Relaxed structures from a DFT study of interstitial H in a stack of amorphous HfO2 between Pt(111) electrodes

They can include metastable forms and reference structures, such as a clean host or a free molecule. Learned potentials proposed many of the starting structures, and made any amorphous part.

A periodic cell (HHf46O92Pt75), relaxed in r2SCAN:
214
Lattice="10.0476 0 0 0.3865 10.0402 0 -0.5314 -0.224 28.2501" pbc="T T T"
Pt 2.755 3.118 0.018
Pt 9.044 7.229 0.027
Pt 7.08 9.267 0.046
Pt 4.624 1.186 0.148
Pt 7.535 1.89 0.06
Pt 5.51 3.764 0.081
Pt 6.266 6.427 0.103
Pt 9.807 9.889 0.059
Pt 3.554 5.793 0.151
Pt 9.749 4.127 2.124
Pt 6.267 0.795 2.331
Pt 9.002 1.416 2.35
Pt 1.573 2.077 2.331
Pt 7.052 3.479 2.268
Pt 7.806 6.117 2.268
Pt 0.47 6.771 2.338
Pt 5.861 8.127 2.272
Pt 8.557 8.789 2.309
Pt 3.501 0.068 2.365
Pt 4.263 2.783 2.393
Pt 2.352 4.774 2.35
Pt 5.064 5.447 2.403
Pt 3.147 7.476 2.353
Pt 1.219 9.425 2.392
Pt 5.877 2.354 4.521
Pt 8.585 3.058 4.494
Pt 6.645 5.04 4.542
Pt 5.473 9.678 4.528
Pt 7.822 0.32 4.58
Pt 0.453 1.048 4.645
Pt 3.128 1.697 4.608
Pt 1.173 3.768 4.561
Pt 3.871 4.408 4.62
Pt 9.335 5.708 4.584
Pt 4.676 7.056 4.619
Pt 7.408 7.682 4.576
Pt 1.942 6.416 4.688
Pt 10.089 8.372 4.667
Pt 2.714 9.038 4.679
Pt 4.74 1.223 6.731
Pt 5.494 3.911 6.735
Pt 7.442 1.932 6.768
Pt 2.727 3.33 6.818
Pt 8.177 4.646 6.826
Pt 6.234 6.605 6.839
Pt 7.066 9.287 6.81
Pt 9.348 -0.034 6.935
Pt 1.983 0.63 6.883
Pt 0.036 2.677 6.868
Pt 3.518 5.994 6.917
Pt 8.947 7.328 6.906
Pt 4.321 8.637 6.859
Pt 0.795 5.322 7.016
Pt 1.55 7.998 7.076
Pt 4.336 2.782 8.955
Pt 3.595 0.232 9.11
Pt 6.264 0.831 9.086
Pt 1.638 2.287 9.127
Pt 7.051 3.457 9.081
Pt 5.193 5.45 9.061
Pt 8.922 1.545 9.232
Pt 2.36 4.953 9.188
Pt 7.792 6.279 9.166
Pt 3.17 7.66 9.206
Pt 5.899 8.244 9.153
Pt 9.665 4.222 9.29
Pt 1.23 9.728 9.321
Pt 0.377 6.979 9.373
Pt 8.541 8.94 9.378
O 5.269 4.739 11.079
O 2.786 5.039 11.197
O 9.267 4.282 11.336
O 3.208 7.825 11.28
O 0.921 0.136 11.396
Hf 3.833 3.148 11.514
O 9.992 6.819 11.498
Hf 4.847 6.725 11.598
Hf 7.17 4.117 11.83
Hf 8.966 0.835 11.851
O 3.71 1.031 11.947
Hf 7.911 7.995 12.119
Hf 1.367 8.204 12.058
O 5.828 8.407 12.066
O 7.137 0.02 12.201
Hf 0.965 4.938 12.215
O 6.989 6.129 12.303
O 7.957 2.41 12.566
O 5.436 2.949 12.728
O 2.161 3.157 12.657
O 9.618 8.998 12.962
Hf 5.253 0.227 13.112
O 0.104 1.682 13.293
O 1.811 6.531 13.308
Hf 2.066 1.174 13.365
O 4.627 6.441 13.565
O 2.182 9.089 13.708
O 7.228 4.262 14.025
O 0.063 4.482 13.984
O 7.717 7.757 14.147
O 3.956 1.57 14.366
Hf 8.809 2.819 14.429
O 4.636 9.117 14.493
Hf 6.482 6.127 14.609
Hf 3.231 7.518 14.613
O 6.366 0.914 14.744
Hf 5.539 2.891 14.845
Hf 9.331 8.864 15.136
O 8.876 0.957 15.371
O 1.822 1.265 15.392
O 0.231 7.157 15.499
O 5.031 4.629 15.57
Hf 0.771 5.344 15.732
O 2.684 5.83 15.827
Hf 3.687 0.275 16.138
O 7.293 2.917 16.143
O 5.351 7.04 16.12
O 9.789 3.414 16.199
O 7.664 6.025 16.305
O 3.094 8.413 16.451
O 7.963 8.911 16.584
O 4.878 1.945 16.691
O 0.539 9.405 16.702
Hf 6.973 0.854 16.819
Hf 0.407 1.425 16.877
Hf 4.213 5.647 17.245
Hf 8.191 4.417 17.393
O 5.685 9.555 17.372
Hf 6.709 7.656 17.612
O 0.178 5.281 17.727
O 2.133 0.505 17.771
O 8.695 1.223 17.919
Hf 1.767 8.493 17.951
O 3.222 4.019 18.068
O 5.942 4.412 18.109
H 0.028 6.716 18.415
O 0.871 2.666 18.603
Hf 4.739 2.756 18.567
O 2.526 6.466 18.593
O 5.044 6.909 18.729
O 6.491 1.566 18.855
O 7.721 6.155 18.886
O 0.066 7.605 18.904
O 8.247 3.684 19.218
O 4.02 1.073 19.428
Hf 1.501 4.601 19.351
O 7.347 8.591 19.459
Hf 2.028 1.342 19.7
O 2.662 8.851 19.755
O 0.183 0.259 19.88
Hf 8.615 1.77 19.892
Hf 6.619 4.704 20.141
Hf 5.765 0.104 20.154
Hf 3.706 7.142 20.306
O 5.006 3.547 20.431
Hf 8.662 7.284 20.391
O 2.48 3.134 20.573
O 0.051 5.347 20.682
O 2.585 5.547 21.063
O 7.473 0.733 21.171
O -0.063 2.532 21.238
O 5.045 8.609 21.194
O 5.093 5.886 21.325
O 7.412 3.271 21.44
Hf 1.325 9.137 21.39
O 7.66 5.859 21.509
O 2.254 0.678 21.697
O 5.109 1.105 21.808
O 0.072 7.678 21.895
Hf 3.783 4.006 22.035
Hf 9.087 4.263 22.162
O 2.697 7.829 22.191
O 7.769 8.302 22.198
Hf 6.158 7.187 22.449
O 0 0.135 22.832
Hf 1.415 6.19 22.829
Hf 3.853 -0.069 22.941
Hf 6.68 1.871 22.916
Hf 1.025 1.974 22.906
O 1.021 4.11 22.968
O 2.962 2.61 23.327
O 5.527 3.639 23.255
O 8.753 2.726 23.57
O 9.4 5.753 23.591
Hf 9.103 8.828 23.745
O 3.076 5.27 23.768
O 5.188 8.384 23.803
O 7.677 0.449 24.078
O 6.245 6.129 24.113
O 5.025 0.961 24.197
O 2.359 -0.002 24.298
O 0.896 7.55 24.523
O 0.843 2.303 24.961
Hf 2.337 3.77 25.009
Hf 5.961 4.407 25.134
O 8.073 7.722 25.158
Hf 8.924 1.689 25.341
O 6.845 2.483 25.337
O -0.345 -0.171 25.471
Hf 9.312 6.106 25.556
Hf 5.822 7.701 25.579
O 4.231 3.303 25.75
Hf 1.907 8.944 25.651
O 7.876 4.764 25.931
O 0.975 5.014 25.927
Hf 5.3 1.415 26.054
O 3.802 8.221 26.169
O 6.314 9.526 26.317
O 5.312 5.918 26.392
Pt -0.428 2.22 28.028
Pt 7.831 4.326 28.052
Pt 0.455 4.915 28.086
Pt 1.475 0.266 28.203
Pt 1.082 7.638 28.192
Pt 3.746 8.276 28.24

A periodic cell (HHf46O92Pt75), relaxed in r2SCAN:
214
Lattice="10.0476 0 0 0.3865 10.0402 0 -0.5314 -0.224 28.2501" pbc="T T T"
Pt 2.749 3.102 0.036
Pt 9.035 7.222 0.038
Pt 4.27 8.495 0.001
Pt 7.073 9.26 0.048
Pt 7.519 1.881 0.066
Pt 5.502 3.762 0.089
Pt 6.258 6.426 0.11
Pt 9.797 9.879 0.064
Pt 4.62 1.18 0.16
Pt 3.544 5.787 0.16
Pt 9.753 4.135 2.125
Pt 6.268 0.801 2.338
Pt 1.572 2.084 2.336
Pt 7.059 3.487 2.268
Pt 7.805 6.124 2.274
Pt 0.469 6.777 2.347
Pt 5.86 8.134 2.279
Pt 8.556 8.796 2.315
Pt 3.498 0.076 2.376
Pt 9.003 1.424 2.351
Pt 4.266 2.79 2.401
Pt 2.354 4.781 2.361
Pt 5.064 5.454 2.409
Pt 3.147 7.483 2.361
Pt 1.218 9.432 2.399
Pt 5.886 2.37 4.524
Pt 8.594 3.073 4.496
Pt 6.655 5.054 4.543
Pt 5.481 9.694 4.534
Pt 7.831 0.336 4.584
Pt 0.461 1.065 4.647
Pt 3.134 1.713 4.616
Pt 1.181 3.783 4.571
Pt 3.878 4.423 4.628
Pt 9.344 5.723 4.591
Pt 4.683 7.071 4.624
Pt 7.416 7.697 4.582
Pt 1.949 6.431 4.699
Pt 10.096 8.387 4.673
Pt 2.719 9.053 4.687
Pt 4.754 1.242 6.733
Pt 5.511 3.932 6.735
Pt 7.456 1.952 6.769
Pt 2.74 3.353 6.827
Pt 8.194 4.668 6.831
Pt 6.249 6.625 6.841
Pt 7.081 9.306 6.815
Pt 9.362 -0.013 6.94
Pt 1.995 0.653 6.889
Pt 0.049 2.698 6.872
Pt 3.532 6.015 6.924
Pt 8.962 7.349 6.914
Pt 4.335 8.657 6.863
Pt 0.81 5.342 7.033
Pt 1.562 8.019 7.082
Pt 4.358 2.806 8.953
Pt 3.616 0.258 9.113
Pt 6.285 0.856 9.086
Pt 1.66 2.316 9.136
Pt 7.076 3.483 9.078
Pt 5.215 5.476 9.058
Pt 8.944 1.572 9.235
Pt 2.381 4.984 9.208
Pt 7.812 6.303 9.177
Pt 3.19 7.689 9.208
Pt 5.92 8.269 9.156
Pt 9.691 4.251 9.305
Pt 1.252 9.755 9.326
Pt 0.399 7.003 9.386
Pt 8.565 8.966 9.389
O 5.302 4.757 11.073
O 2.831 5.09 11.221
O 3.232 7.867 11.28
O 0.95 0.168 11.408
O 9.302 4.303 11.363
Hf 3.856 3.18 11.502
O 10.011 6.844 11.515
Hf 4.848 6.732 11.597
Hf 8.98 0.855 11.844
Hf 7.208 4.137 11.815
O 3.731 1.051 11.929
Hf 7.94 8.015 12.089
Hf 1.39 8.232 12.061
O 5.846 8.413 12.058
O 7.15 0.032 12.2
Hf 1 4.966 12.241
O 7.01 6.154 12.303
O 7.957 2.417 12.562
O 2.186 3.184 12.646
O 5.458 2.969 12.716
O 9.639 9.029 12.958
Hf 5.259 0.223 13.085
Hf 2.075 1.195 13.339
O 0.123 1.733 13.264
O 1.85 6.568 13.313
O 4.648 6.453 13.565
O 2.2 9.116 13.711
O 7.283 4.288 13.995
O 0.111 4.537 14.02
O 7.765 7.78 14.138
O 3.967 1.587 14.347
Hf 8.848 2.861 14.408
O 4.642 9.13 14.475
Hf 6.54 6.156 14.566
Hf 3.25 7.54 14.617
O 6.355 0.905 14.749
Hf 5.578 2.871 14.805
Hf 9.335 8.892 15.129
O 8.887 0.977 15.339
O 1.816 1.289 15.365
O 5.11 4.644 15.506
O 0.302 7.231 15.536
Hf 0.775 5.39 15.807
O 2.709 5.839 15.884
Hf 3.704 0.31 16.112
O 7.305 2.931 16.105
O 5.383 7.07 16.065
O 9.801 3.426 16.188
O 7.689 6.027 16.298
O 3.082 8.446 16.445
O 7.96 8.931 16.583
O 4.858 2.011 16.688
Hf 6.983 0.892 16.815
O 0.466 9.473 16.776
Hf 0.417 1.483 16.866
Hf 4.341 5.569 17.123
O 5.684 9.59 17.334
Hf 8.219 4.427 17.405
Hf 6.686 7.7 17.599
O 2.166 0.547 17.72
O 0.182 5.237 17.754
O 8.685 1.354 17.891
Hf 1.764 8.621 17.93
O 5.991 4.398 18.096
O 3.258 4.177 18.18
O 0.955 2.669 18.569
Hf 4.737 2.774 18.599
O 4.885 6.926 18.617
O 2.175 6.57 18.816
O 6.496 1.598 18.864
O 7.697 6.206 18.899
H 1.27 6.904 19.225
O 8.323 3.757 19.262
O 4.064 1.066 19.4
Hf 1.464 4.497 19.41
O 7.318 8.612 19.434
O 0.281 7.935 19.494
Hf 2.073 1.284 19.701
O 2.737 8.96 19.706
O 0.186 0.422 19.826
Hf 8.602 1.807 19.899
Hf 5.77 0.115 20.174
Hf 6.642 4.715 20.16
Hf 3.71 7.167 20.336
O 5.019 3.569 20.439
Hf 8.648 7.311 20.413
O 2.497 3.05 20.598
O 0.158 5.388 20.837
O 2.683 5.455 21.061
O 7.472 0.737 21.169
O -0.072 2.587 21.238
O 5.166 5.959 21.228
O 5.011 8.628 21.214
Hf 1.177 9.051 21.219
O 7.397 3.246 21.43
O 7.693 5.828 21.549
O 2.195 0.581 21.671
O 5.085 1.13 21.804
Hf 3.783 3.927 22.067
O -0.022 7.664 22.083
O 2.572 7.764 22.061
Hf 9.056 4.227 22.211
O 7.716 8.334 22.158
Hf 6.157 7.189 22.462
O -0.061 0.103 22.728
Hf 1.367 6.129 22.74
Hf 3.811 -0.051 22.931
Hf 6.672 1.846 22.931
Hf 1.001 1.891 22.874
O 1.02 4.038 23.023
O 2.954 2.497 23.304
O 5.53 3.621 23.265
O 8.696 2.703 23.583
O 9.385 5.666 23.645
O 3.072 5.205 23.736
Hf 9.119 8.8 23.745
O 5.123 8.364 23.794
O 7.662 0.427 24.083
O 6.202 6.108 24.115
O 5.019 0.932 24.196
O 2.314 -0.059 24.278
O 0.884 7.481 24.568
O 0.81 2.235 24.936
Hf 2.281 3.733 24.964
O 8.046 7.687 25.136
Hf 5.932 4.396 25.155
Hf 8.899 1.649 25.344
O 6.817 2.465 25.367
O 0.034 9.831 25.437
Hf 9.315 6.092 25.572
Hf 5.798 7.695 25.569
Hf 1.887 8.891 25.65
O 4.188 3.278 25.73
O 7.846 4.76 25.955
O 0.958 4.949 25.962
Hf 5.264 1.403 26.05
O 3.792 8.216 26.184
O 6.3 9.514 26.319
O 5.292 5.918 26.403
Pt 9.608 2.205 28.029
Pt 7.815 4.32 28.054
Pt 0.444 4.891 28.093
Pt 1.467 0.253 28.204
Pt 1.073 7.627 28.205

A periodic cell (Hf46O92Pt75), relaxed in HSE06:
213
Lattice="10.0476 0 0 0.3865 10.0402 0 -0.5314 -0.224 28.2501" pbc="T T T"
Pt 2.752 3.032 0.032
Pt 1.622 7.823 0.022
Pt 4.301 8.436 0
Pt 7.053 9.277 0.022
Pt 6.276 6.343 0.11
Pt 9.047 7.248 0.103
Pt 9.819 9.849 0.076
Pt 4.598 1.129 0.163
Pt 5.424 3.732 0.158
Pt 3.579 5.76 0.197
Pt 9.735 4.168 2.103
Pt 8.908 1.489 2.157
Pt 6.274 0.843 2.256
Pt 1.463 2.044 2.315
Pt 6.996 3.484 2.279
Pt 2.339 4.783 2.338
Pt 7.761 6.084 2.312
Pt 5.869 8.138 2.255
Pt 8.525 8.794 2.306
Pt 3.475 0.078 2.409
Pt 4.168 2.75 2.42
Pt 0.458 6.777 2.413
Pt 3.17 7.505 2.421
Pt 1.176 9.399 2.436
Pt 5.039 5.443 2.462
Pt 8.54 3.051 4.44
Pt 7.769 0.367 4.494
Pt 5.761 2.334 4.517
Pt 1.154 3.83 4.513
Pt 5.445 9.705 4.494
Pt 0.345 1.093 4.557
Pt 2.997 1.72 4.619
Pt 3.832 4.442 4.645
Pt 6.615 5.003 4.574
Pt 9.303 5.681 4.608
Pt 4.697 7.099 4.637
Pt 7.407 7.686 4.572
Pt 1.936 6.459 4.735
Pt 10.02 8.364 4.713
Pt 2.614 9.072 4.739
Pt 4.665 1.233 6.707
Pt 7.387 1.967 6.715
Pt 5.466 3.936 6.746
Pt -0.009 2.739 6.789
Pt 2.698 3.4 6.802
Pt 8.155 4.695 6.834
Pt 6.217 6.621 6.84
Pt 4.27 8.652 6.845
Pt 7.034 9.315 6.759
Pt 9.298 0.027 6.863
Pt 1.904 0.655 6.893
Pt 8.931 7.37 6.934
Pt 0.772 5.362 7.039
Pt 3.497 6.044 6.952
Pt 1.498 8.017 7.158
Pt 4.317 2.804 8.932
Pt 1.611 2.339 9.039
Pt 7.063 3.494 9.038
Pt 3.644 0.261 9.076
Pt 6.269 0.875 9.054
Pt 5.209 5.47 9.069
Pt 5.896 8.29 9.106
Pt 8.915 1.583 9.169
Pt 2.307 4.998 9.216
Pt 7.801 6.373 9.167
Pt 9.643 4.309 9.295
Pt 3.172 7.687 9.254
Pt 8.543 9.005 9.346
Pt 1.258 9.788 9.32
Pt 0.402 7.077 9.444
O 5.295 4.758 11.038
O 2.8 5.025 11.183
O 0.912 0.14 11.339
O 9.287 4.3 11.316
O 3.259 7.85 11.279
Hf 3.861 3.154 11.496
O 9.987 6.843 11.493
Hf 4.889 6.735 11.616
Hf 8.983 0.841 11.832
Hf 7.193 4.125 11.826
O 3.745 1.05 11.959
Hf 1.391 8.212 12.036
Hf 7.948 7.996 12.126
O 5.867 8.408 12.083
O 7.169 0.016 12.201
Hf 0.992 4.935 12.212
O 7.005 6.133 12.293
O 7.99 2.422 12.553
O 2.188 3.158 12.642
O 5.455 3 12.722
O 9.656 9.01 12.955
Hf 5.279 0.217 13.122
O 0.131 1.67 13.28
O 1.845 6.545 13.263
Hf 2.106 1.19 13.375
O 4.658 6.453 13.582
O 2.225 9.104 13.666
O 7.267 4.266 14.017
O 0.106 4.482 13.989
O 7.776 7.736 14.142
O 3.994 1.567 14.372
Hf 8.851 2.813 14.428
O 4.66 9.116 14.513
Hf 6.523 6.124 14.632
Hf 3.235 7.529 14.606
O 6.414 0.926 14.723
Hf 5.581 2.89 14.835
Hf 9.376 8.851 15.144
O 8.929 0.941 15.381
O 1.857 1.238 15.392
O 0.32 7.169 15.471
O 5.072 4.621 15.591
Hf 0.801 5.341 15.756
O 2.719 5.812 15.814
O 7.34 2.913 16.128
O 5.417 7.03 16.147
Hf 3.702 0.254 16.16
O 9.833 3.399 16.191
O 7.739 6.011 16.303
O 3.113 8.392 16.448
O 7.983 8.906 16.564
O 4.933 1.921 16.667
Hf 7.028 0.856 16.809
O 0.526 9.367 16.778
Hf 0.445 1.4 16.897
Hf 4.238 5.669 17.236
Hf 8.262 4.417 17.41
O 5.742 9.555 17.444
Hf 6.772 7.644 17.641
O 2.156 0.481 17.74
O 0.251 5.256 17.734
O 8.736 1.272 17.922
Hf 1.769 8.425 18.002
O 6.048 4.427 18.099
O 3.284 4.05 18.157
Hf 4.847 2.788 18.51
O 0.978 2.691 18.598
O 2.55 6.491 18.581
O 5.102 6.866 18.742
O 6.56 1.593 18.847
O 7.815 6.184 18.906
O 4.101 1.12 19.339
O 8.347 3.744 19.253
Hf 1.489 4.608 19.342
O 0.34 7.994 19.537
O 7.397 8.58 19.453
Hf 2.136 1.31 19.67
O 2.798 8.912 19.688
Hf 8.609 1.819 19.904
O 0.258 0.527 19.958
Hf 5.767 0.068 20.072
Hf 6.637 4.75 20.137
Hf 3.743 7.129 20.309
O 4.985 3.585 20.383
Hf 8.746 7.293 20.434
O 2.329 3.022 20.779
O 0.139 5.398 20.868
O 2.668 5.457 20.985
O 7.447 0.715 21.115
O 5.084 8.577 21.221
Hf 1.259 9.047 21.216
O 5.143 5.892 21.333
O 7.353 3.27 21.384
O 9.744 2.547 21.5
O 7.692 5.832 21.555
O 2.335 0.525 21.654
O 5.062 1.078 21.719
Hf 3.823 3.967 22.039
O 0.034 7.7 22.107
O 2.626 7.734 22.058
O 7.774 8.32 22.215
Hf 8.962 4.25 22.35
Hf 6.212 7.161 22.489
Hf 1.16 1.914 22.734
Hf 1.355 6.117 22.663
O 0.102 0.092 22.777
Hf 6.663 1.832 22.769
Hf 3.908 -0.12 22.915
O 0.963 4.062 23.048
O 3.01 2.566 23.336
O 5.509 3.57 23.274
O 3.036 5.229 23.689
O 9.423 5.752 23.675
Hf 9.187 8.851 23.749
O 5.186 8.314 23.833
O 8.089 3.136 23.908
O 7.81 0.596 23.979
O 5.18 0.93 24.123
O 6.266 6.046 24.14
O 2.515 -0.013 24.387
O 0.883 7.554 24.629
O 0.714 2.289 24.755
Hf 2.295 3.773 24.906
Hf 6.115 4.296 25.126
O 8.072 7.734 25.146
Hf 8.903 1.714 25.339
O -0.328 -0.149 25.462
Hf 9.373 6.177 25.593
Hf 5.833 7.622 25.61
O 4.23 3.272 25.694
Hf 1.93 8.949 25.673
Hf 5.057 1.326 26.018
O 7.944 4.786 26.028
O 0.981 4.959 26.01
O 6.828 2.251 26.056
O 3.789 8.122 26.218
O 6.255 9.487 26.323
O 5.406 5.799 26.407
Pt -0.363 2.193 27.995
Pt 7.974 4.436 28.065
Pt 0.552 4.866 28.064
Pt 1.482 0.204 28.228
Pt 7.053 1.828 28.153

A periodic cell (HHf46O92Pt75), relaxed in HSE06:
214
Lattice="10.0476 0 0 0.3865 10.0402 0 -0.5314 -0.224 28.2501" pbc="T T T"
Pt 2.053 0.389 0.032
Pt 7.587 1.825 0.037
Pt 1.639 7.773 0.01
Pt 4.296 8.402 0.003
Pt 7.085 9.205 0.038
Pt 2.79 2.99 0.084
Pt 5.586 3.686 0.099
Pt 6.291 6.34 0.11
Pt 9.072 7.136 0.082
Pt 9.841 9.795 0.127
Pt 4.683 1.113 0.181
Pt 3.58 5.67 0.185
Pt 9.746 4.122 2.036
Pt 6.346 0.774 2.33
Pt 7.069 3.42 2.265
Pt 2.334 4.754 2.326
Pt 7.774 6.028 2.275
Pt 5.89 8.079 2.275
Pt 8.553 8.694 2.319
Pt 3.551 0.057 2.432
Pt 9.017 1.357 2.353
Pt 1.534 2.013 2.363
Pt 4.239 2.729 2.412
Pt 5.04 5.379 2.417
Pt 0.487 6.75 2.398
Pt 3.203 7.479 2.39
Pt 1.236 9.361 2.472
Pt 5.831 2.321 4.523
Pt 8.572 3.053 4.457
Pt 1.149 3.825 4.495
Pt 6.606 5.001 4.523
Pt 5.498 9.658 4.533
Pt 7.849 0.318 4.586
Pt 3.82 4.433 4.622
Pt 9.312 5.694 4.579
Pt 4.702 7.069 4.624
Pt 7.438 7.651 4.585
Pt 0.468 1.077 4.672
Pt 3.102 1.702 4.656
Pt 1.936 6.459 4.72
Pt 10.074 8.371 4.733
Pt 2.694 9.045 4.763
Pt 4.729 1.226 6.746
Pt 5.46 3.947 6.714
Pt 7.422 1.975 6.756
Pt 0.006 2.772 6.806
Pt 2.695 3.423 6.792
Pt 8.143 4.719 6.798
Pt 6.218 6.636 6.834
Pt 7.08 9.317 6.792
Pt 9.363 0.043 6.947
Pt 1.979 0.67 6.944
Pt 3.496 6.063 6.936
Pt 8.958 7.39 6.93
Pt 4.303 8.657 6.892
Pt 0.774 5.385 7.04
Pt 1.528 8.032 7.172
Pt 4.311 2.848 8.919
Pt 7.049 3.539 9.018
Pt 3.62 0.314 9.145
Pt 6.261 0.92 9.093
Pt 1.622 2.393 9.059
Pt 5.21 5.517 9.051
Pt 5.902 8.348 9.131
Pt 8.92 1.642 9.2
Pt 2.308 5.057 9.22
Pt 7.799 6.409 9.162
Pt 9.633 4.346 9.281
Pt 3.157 7.746 9.288
Pt 0.397 7.117 9.446
Pt 8.541 9.048 9.372
Pt 1.243 9.845 9.364
O 5.278 4.777 11.023
O 2.804 5.089 11.198
O 9.244 4.328 11.291
O 3.213 7.866 11.334
O 0.908 0.163 11.396
Hf 3.829 3.187 11.476
O 9.982 6.858 11.499
Hf 4.856 6.754 11.588
Hf 8.951 0.869 11.823
Hf 7.162 4.154 11.81
O 3.709 1.075 11.946
Hf 0.96 4.964 12.149
Hf 7.907 8.031 12.116
Hf 1.355 8.236 12.078
O 5.833 8.434 12.075
O 7.135 0.05 12.205
O 6.976 6.162 12.29
O 7.951 2.45 12.549
O 2.144 3.181 12.607
O 5.414 3.019 12.714
O 9.613 9.036 12.963
Hf 5.243 0.254 13.101
O 0.086 1.706 13.273
Hf 2.056 1.219 13.354
O 1.757 6.536 13.357
O 4.623 6.455 13.554
O 2.172 9.118 13.72
O 0.043 4.491 13.909
O 7.227 4.296 14.008
O 7.74 7.772 14.143
O 3.947 1.598 14.364
Hf 8.803 2.841 14.411
O 4.626 9.152 14.48
Hf 6.48 6.159 14.595
Hf 3.249 7.558 14.613
O 6.366 0.965 14.719
Hf 5.52 2.92 14.826
Hf 9.338 8.908 15.144
O 8.89 0.993 15.377
O 1.794 1.333 15.371
O 5.04 4.658 15.583
Hf 0.765 5.383 15.589
O 0.187 7.184 15.561
O 2.67 5.849 15.82
Hf 3.685 0.297 16.144
O 7.279 2.941 16.106
O 5.347 7.077 16.081
O 9.777 3.534 16.186
O 7.646 6.046 16.316
O 3.08 8.425 16.446
O 7.968 8.956 16.577
O 4.886 1.982 16.686
Hf 6.976 0.895 16.8
O 0.514 9.433 16.762
Hf 0.431 1.454 16.894
Hf 4.201 5.694 17.214
O 5.689 9.588 17.307
Hf 8.106 4.409 17.38
Hf 6.699 7.696 17.6
O 2.162 0.525 17.728
O 0.167 5.368 17.735
O 8.693 1.378 17.881
Hf 1.755 8.497 17.997
O 3.298 4.088 18.126
O 6.028 4.425 18.118
H -0.015 6.247 18.099
O 0.99 2.728 18.562
Hf 4.799 2.783 18.579
O 2.505 6.499 18.613
O 5.042 6.945 18.668
O 6.522 1.583 18.855
O 7.78 6.226 18.892
O 8.343 3.769 19.239
O 4.083 1.091 19.396
Hf 1.616 4.561 19.439
O 0.278 7.911 19.446
O 7.33 8.632 19.431
Hf 2.087 1.312 19.681
O 2.759 8.938 19.694
O 0.212 0.429 19.808
Hf 8.622 1.824 19.891
Hf 5.78 0.127 20.185
Hf 6.673 4.742 20.169
Hf 3.735 7.162 20.297
O 5.049 3.589 20.428
Hf 8.659 7.354 20.416
O 2.523 3.074 20.598
O 0.235 5.361 20.855
O 2.745 5.453 21.04
O 7.486 0.757 21.165
O -0.053 2.566 21.245
O 5.203 5.976 21.231
O 5.03 8.646 21.227
Hf 1.202 9.04 21.191
O 7.43 3.264 21.427
O 7.737 5.846 21.545
O 2.212 0.576 21.65
O 5.105 1.15 21.812
O 2.579 7.741 22.026
Hf 3.827 3.906 22.077
O -0.003 7.664 22.068
Hf 9.097 4.22 22.203
O 7.73 8.345 22.172
Hf 6.171 7.199 22.479
O -0.03 0.08 22.714
Hf 1.389 6.121 22.714
Hf 3.836 -0.04 22.935
Hf 6.705 1.848 22.936
Hf 1.013 1.869 22.869
O 1.05 4.018 23.031
O 2.975 2.471 23.297
O 5.556 3.616 23.265
O 8.728 2.689 23.577
O 9.434 5.654 23.639
O 3.093 5.18 23.715
Hf 9.148 8.794 23.743
O 5.132 8.364 23.806
O 7.701 0.426 24.087
O 6.19 6.107 24.13
O 5.06 0.915 24.203
O 2.34 -0.089 24.282
O 0.905 7.47 24.575
O 0.833 2.222 24.934
Hf 2.298 3.712 24.943
O 8.079 7.665 25.123
Hf 5.94 4.385 25.165
Hf 8.915 1.635 25.341
O 6.837 2.458 25.345
O 0.064 9.823 25.433
Hf 9.332 6.087 25.561
Hf 5.784 7.678 25.587
O 4.197 3.249 25.728
Hf 1.902 8.883 25.656
O 7.861 4.751 25.931
O 0.983 4.928 25.992
Hf 5.299 1.389 26.061
O 3.794 8.187 26.213
O 6.313 9.484 26.345
O 5.307 5.894 26.424
Pt -0.389 2.097 28.046
Pt 7.933 4.274 27.971
Pt 0.52 4.791 28.034
